Relaxed point defects in SnNaSr4S2Se2 (P-42m)

Each is one defect in a periodic cell, named by the atoms that it adds and removes. Nearby atoms may have rearranged, and its site needn't be the most stable one. Unless it was free, the lattice is the bulk crystal's, which may come from another functional.

One Se vacancy (Na8S16Se15Sn8Sr32), relaxed in r2SCAN:
79
Lattice="6.1669 6.1669 0 -6.1669 6.1669 0 0 0 30.9076" pbc="T T T"
Sn 1.061 1.061 1.027
Sn -1.082 5.085 1.011
Sn 5.086 5.086 1.01
Sn 1.062 7.229 1.028
Na 1.841 4.29 1.967
Na -1.877 8.008 1.967
Na 4.305 8.019 1.959
Na 1.852 10.472 1.959
Sr -1.476 4.691 4.629
Sr 4.695 4.695 4.629
Sr 1.479 7.645 4.642
Sr 1.48 1.48 4.685
S -1.602 1.611 4.706
S 1.611 4.55 4.715
S -4.556 4.565 4.706
S -1.617 7.778 4.715
Sr -1.535 1.564 7.724
Sr -4.603 4.631 7.724
Se -1.518 4.649 7.713
Sr 1.564 4.586 7.729
Se 4.65 4.65 7.713
Sr -1.581 7.731 7.729
Se 1.524 7.691 7.714
Sr 1.542 1.542 10.771
S -1.536 1.55 10.781
S -4.617 4.631 10.781
Sr -1.533 4.634 10.802
S 1.55 4.619 10.786
Sr 4.633 4.633 10.802
S -1.548 7.717 10.786
Sr 1.541 7.707 10.795
Sr -1.538 1.546 13.837
Sr -4.621 4.629 13.837
Sr 1.546 4.626 13.838
Sr -1.541 7.713 13.838
Se 1.544 1.544 13.876
Se -1.538 4.629 13.896
Se 4.629 4.629 13.896
Se 1.544 7.711 13.891
Se -1.538 1.543 16.993
Se -4.624 4.629 16.993
Se 1.543 4.628 16.994
Se -1.538 7.709 16.994
Sr 1.545 1.545 17.053
Sr -1.541 4.626 17.058
Sr 4.626 4.626 17.058
Sr 1.545 7.712 17.056
Sr -1.535 1.538 20.096
S 1.549 1.549 20.101
Sr -4.629 4.632 20.096
S -1.546 4.62 20.103
Sr 1.538 4.631 20.097
S 4.621 4.621 20.103
Sr -1.536 7.705 20.097
S 1.549 7.716 20.103
Se -1.52 1.521 23.188
Sr 1.562 1.562 23.178
Se -4.646 4.646 23.188
Sr -1.561 4.606 23.177
Se 1.521 4.646 23.188
Sr 4.606 4.606 23.177
Se -1.521 7.688 23.188
Sr 1.562 7.728 23.178
S 1.607 1.607 26.21
S -1.608 4.558 26.207
S 4.558 4.558 26.207
S 1.607 7.774 26.21
Sr 1.476 4.688 26.273
Sr -1.479 7.643 26.273
Sr 4.688 7.643 26.273
Sr 1.476 10.855 26.273
Na 4.31 4.31 28.949
Na 1.852 1.852 28.961
Na -1.856 4.311 28.951
Na 1.852 8.019 28.959
Sn 1.07 5.093 29.909
Sn -1.073 7.237 29.909
Sn 5.091 7.234 29.902
Sn 1.067 11.258 29.902
